Relaxed structures: P4/nmm BaZrN2(001) on I4/mmm Sr3Ti2O7(001)

4 cells of BaZrN2(001) on 5 of Sr3Ti2O7(001), with [010] along [2-10]; the film is strained by +4.6% and +4.6% in the plane and −3.8% along its normal. The learned potential PET-MAD placed the film on the substrate, for up to three pairs of terminations. DFT then relaxed up to 6 Å on each side of the interface, with the rest of the substrate held and the rest of the film rigid, and the same atoms of each slab alone.

The interface (24 Ba, 48 N, 70 O, 30 Sr, 20 Ti and 24 Zr atoms), relaxed in r2SCAN+rVV10:
216
Lattice="3.896 7.7921 0 -7.7921 3.896 0 0 0 56" pbc="T T F"
O -3.9 3.893 6.859
O -0.004 3.893 6.859
O -3.9 7.789 6.859
O -0.004 7.789 6.859
O 3.892 7.789 6.859
Sr -1.94 1.952 7.059
Sr -5.836 5.848 7.059
Sr -1.94 5.848 7.059
Sr 1.956 5.848 7.059
Sr -1.94 9.744 7.059
O -0.001 1.946 8.808
Ti -7.787 3.898 8.768
O -5.845 3.894 8.807
Ti -3.891 3.898 8.768
O -1.949 3.894 8.807
Ti 0.005 3.898 8.768
O 1.947 3.894 8.807
O -3.897 5.842 8.808
O -0.001 5.842 8.808
Ti -3.891 7.794 8.768
O -1.949 7.79 8.807
Ti 0.005 7.794 8.768
O 1.947 7.79 8.807
O -3.897 9.738 8.808
O -0.001 9.738 8.808
Sr -1.943 1.949 10.79
O -3.898 3.894 10.775
O -0.002 3.894 10.775
Sr -5.839 5.845 10.79
Sr -1.943 5.845 10.79
Sr 1.953 5.845 10.79
O -3.898 7.79 10.775
O -0.002 7.79 10.775
O 3.894 7.79 10.775
Sr -1.943 9.741 10.79
Ti 0 0 12.744
O -3.896 1.948 12.715
O 0 1.948 12.715
O -5.844 3.896 12.715
Ti -3.896 3.896 12.744
O -1.948 3.896 12.715
Ti 0 3.896 12.744
O 1.948 3.896 12.715
O -3.896 5.844 12.715
O 0 5.844 12.715
Ti -3.896 7.792 12.744
O -1.948 7.792 12.715
Ti 0 7.792 12.744
O 1.948 7.792 12.715
O -3.896 9.74 12.715
Sr -1.948 1.948 14.513
Sr -5.844 5.844 14.513
Sr -1.948 5.844 14.513
Sr 1.948 5.844 14.513
Sr -1.948 9.74 14.513
O 0 0 14.701
O -3.896 3.896 14.701
O 0 3.896 14.701
O -3.896 7.792 14.701
O 0 7.792 14.701
O -1.948 1.948 16.988
O -5.844 5.844 16.988
O -1.948 5.844 16.988
O 1.948 5.844 16.988
O -1.948 9.74 16.988
Sr 0 0 17.176
Sr -3.896 3.896 17.176
Sr 0 3.896 17.176
Sr -3.896 7.792 17.176
Sr 0 7.792 17.176
Ti -1.948 1.948 18.945
Ti -5.844 5.844 18.945
Ti -1.948 5.844 18.945
Ti 1.948 5.844 18.945
Ti -1.948 9.74 18.945
O -3.896 1.948 18.974
O 0 1.948 18.974
O -5.844 3.896 18.974
O -1.948 3.896 18.974
O 1.948 3.896 18.974
O -3.896 5.844 18.974
O 0 5.844 18.974
O -1.948 7.792 18.974
O 1.948 7.792 18.974
O -3.896 9.74 18.974
Sr -3.901 3.907 20.922
Sr 0.019 3.894 20.921
O -5.857 5.849 20.918
O -1.928 5.831 20.927
O 1.916 5.853 20.922
Sr -3.887 7.799 20.895
Sr -0.006 7.812 20.923
Sr 3.884 7.784 20.911
O -1.932 9.738 20.882
O -1.95 1.933 20.959
O -5.843 3.911 22.786
O -1.915 7.802 22.838
O -3.923 9.745 22.761
O -0.019 1.917 22.936
O -3.905 1.993 22.91
Ti -1.96 1.986 22.929
O -1.927 3.905 22.916
Ti -5.865 5.816 22.903
O -3.874 5.828 22.904
Ti -1.87 5.849 22.899
O 0.028 5.811 22.885
Ti 1.934 5.824 22.916
O -5.841 7.748 22.854
Ti -1.971 9.814 22.895
O 1.893 7.782 23.001
Sr -3.805 7.744 24.469
Sr -3.819 4.075 24.736
Sr 3.701 7.693 24.726
Sr -0.121 8.035 24.712
O -2.133 9.802 24.739
Sr 0.125 3.798 24.793
O -1.835 5.945 24.843
O -2.017 2.024 24.907
O 2.089 5.628 24.853
O -5.847 5.74 24.861
Ba -6.153 4.888 27.403
Ba -1.047 6.17 27.387
Ba -4.839 8.841 27.361
Ba -2.378 2.199 27.487
N 0.498 3.556 27.553
N -3.481 5.1 27.595
N 2.748 7.491 27.597
N -1.059 8.907 27.576
Zr 0.507 3.481 29.53
Zr -3.413 5.298 29.547
Zr -1.359 9.184 29.475
Zr 2.558 7.387 29.555
N 1.55 5.366 30.143
N -0.418 1.495 30.226
N -1.401 4.404 30.204
N -5.318 6.32 30.157
N -2.354 7.286 30.184
N -3.357 10.222 30.208
N -4.325 3.398 30.254
N 0.578 8.299 30.277
Zr -2.38 2.444 30.895
Zr -6.265 4.369 30.878
Zr -0.411 6.351 30.871
Zr -4.301 8.282 30.857
N -2.361 2.437 32.837
N -6.257 4.385 32.837
N -0.413 6.332 32.837
N -4.309 8.281 32.837
Ba 0.556 3.414 32.957
Ba -3.341 5.362 32.957
Ba 2.503 7.31 32.957
Ba -1.393 9.258 32.957
Ba -2.367 2.441 35.484
Ba -6.263 4.389 35.484
Ba -0.419 6.337 35.484
Ba -4.315 8.285 35.484
N 0.56 3.409 35.604
N -3.336 5.357 35.604
N 2.508 7.305 35.604
N -1.388 9.253 35.604
Zr 0.559 3.41 37.57
Zr -3.337 5.358 37.57
Zr 2.507 7.306 37.57
Zr -1.389 9.254 37.57
N -0.414 1.464 38.245
N -4.31 3.412 38.245
N -1.389 4.385 38.245
N 1.534 5.36 38.245
N -5.285 6.333 38.245
N -2.362 7.309 38.245
N 0.559 8.281 38.245
N -3.337 10.229 38.245
Zr -2.364 2.438 38.915
Zr -6.26 4.386 38.915
Zr -0.416 6.334 38.915
Zr -4.312 8.282 38.915
N -2.361 2.437 40.881
N -6.257 4.385 40.881
N -0.413 6.332 40.881
N -4.309 8.281 40.881
Ba 0.556 3.414 41
Ba -3.341 5.362 41
Ba 2.503 7.31 41
Ba -1.393 9.258 41
Ba -2.367 2.441 43.528
Ba -6.263 4.389 43.528
Ba -0.419 6.337 43.528
Ba -4.315 8.285 43.528
N 0.56 3.409 43.648
N -3.336 5.357 43.648
N 2.508 7.305 43.648
N -1.388 9.253 43.648
Zr 0.559 3.41 45.61
Zr -3.337 5.358 45.61
Zr 2.507 7.306 45.61
Zr -1.389 9.254 45.61
N -0.413 1.459 46.274
N -4.309 3.407 46.274
N -1.388 4.382 46.273
N 1.535 5.355 46.274
N -5.284 6.33 46.273
N -2.361 7.303 46.274
N 0.56 8.278 46.273
N -3.336 10.226 46.273
Zr -2.363 2.436 46.944
Zr -6.259 4.384 46.944
Zr -0.415 6.332 46.944
Zr -4.311 8.28 46.944
N -2.361 2.429 48.896
N -6.257 4.377 48.896
N -0.413 6.325 48.896
N -4.309 8.273 48.896
Ba 0.554 3.417 49.129
Ba -3.342 5.365 49.129
Ba 2.502 7.313 49.129
Ba -1.394 9.261 49.129

The strained slab of P4/nmm BaZrN2(001) alone (24 Ba, 48 N and 24 Zr atoms), relaxed in r2SCAN+rVV10:
96
Lattice="3.896 7.7921 0 -7.7921 3.896 0 0 0 35.84" pbc="T T F"
Ba -2.684 2.607 7.088
Ba -6.59 4.536 7.088
Ba -0.737 6.504 7.088
Ba -4.643 8.433 7.088
N 0.657 3.352 7.295
N -3.234 5.309 7.295
N 2.605 7.248 7.295
N -1.286 9.206 7.295
Zr 0.525 3.422 9.236
Zr -3.369 5.373 9.236
Zr 2.474 7.318 9.236
Zr -1.421 9.27 9.236
N -0.417 1.46 9.898
N -4.312 3.409 9.898
N -1.409 4.391 9.923
N 1.531 5.356 9.898
N -5.305 6.34 9.923
N -2.364 7.305 9.898
N 0.539 8.287 9.923
N -3.357 10.236 9.923
Zr -2.38 2.442 10.582
Zr -6.276 4.39 10.582
Zr -0.432 6.338 10.582
Zr -4.328 8.286 10.582
N -2.372 2.437 12.544
N -6.268 4.385 12.544
N -0.424 6.333 12.544
N -4.32 8.281 12.544
Ba 0.545 3.415 12.664
Ba -3.351 5.363 12.664
Ba 2.493 7.311 12.664
Ba -1.403 9.259 12.664
Ba -2.377 2.442 15.191
Ba -6.273 4.39 15.191
Ba -0.429 6.338 15.191
Ba -4.325 8.286 15.191
N 0.549 3.409 15.311
N -3.347 5.357 15.311
N 2.497 7.305 15.311
N -1.399 9.253 15.311
Zr 0.548 3.411 17.277
Zr -3.348 5.359 17.277
Zr 2.496 7.307 17.277
Zr -1.4 9.255 17.277
N -0.425 1.465 17.952
N -4.321 3.413 17.952
N -1.399 4.386 17.952
N 1.523 5.361 17.952
N -5.295 6.334 17.952
N -2.373 7.309 17.952
N 0.549 8.282 17.952
N -3.347 10.23 17.952
Zr -2.374 2.439 18.622
Zr -6.27 4.387 18.622
Zr -0.426 6.335 18.622
Zr -4.322 8.283 18.622
N -2.372 2.437 20.588
N -6.268 4.385 20.588
N -0.424 6.333 20.588
N -4.32 8.281 20.588
Ba 0.545 3.415 20.707
Ba -3.351 5.363 20.707
Ba 2.493 7.311 20.707
Ba -1.403 9.259 20.707
Ba -2.377 2.442 23.235
Ba -6.273 4.39 23.235
Ba -0.429 6.338 23.235
Ba -4.325 8.286 23.235
N 0.549 3.409 23.355
N -3.347 5.357 23.355
N 2.497 7.305 23.355
N -1.399 9.253 23.355
Zr 0.548 3.41 25.317
Zr -3.348 5.358 25.317
Zr 2.496 7.306 25.317
Zr -1.4 9.254 25.317
N -0.423 1.459 25.981
N -4.319 3.407 25.981
N -1.399 4.382 25.98
N 1.525 5.355 25.981
N -5.295 6.33 25.98
N -2.371 7.303 25.981
N 0.549 8.278 25.98
N -3.347 10.226 25.98
Zr -2.374 2.436 26.651
Zr -6.27 4.384 26.651
Zr -0.426 6.332 26.651
Zr -4.322 8.28 26.651
N -2.372 2.429 28.603
N -6.268 4.377 28.603
N -0.424 6.325 28.603
N -4.32 8.273 28.603
Ba 0.543 3.418 28.836
Ba -3.352 5.366 28.836
Ba 2.491 7.314 28.836
Ba -1.405 9.262 28.836
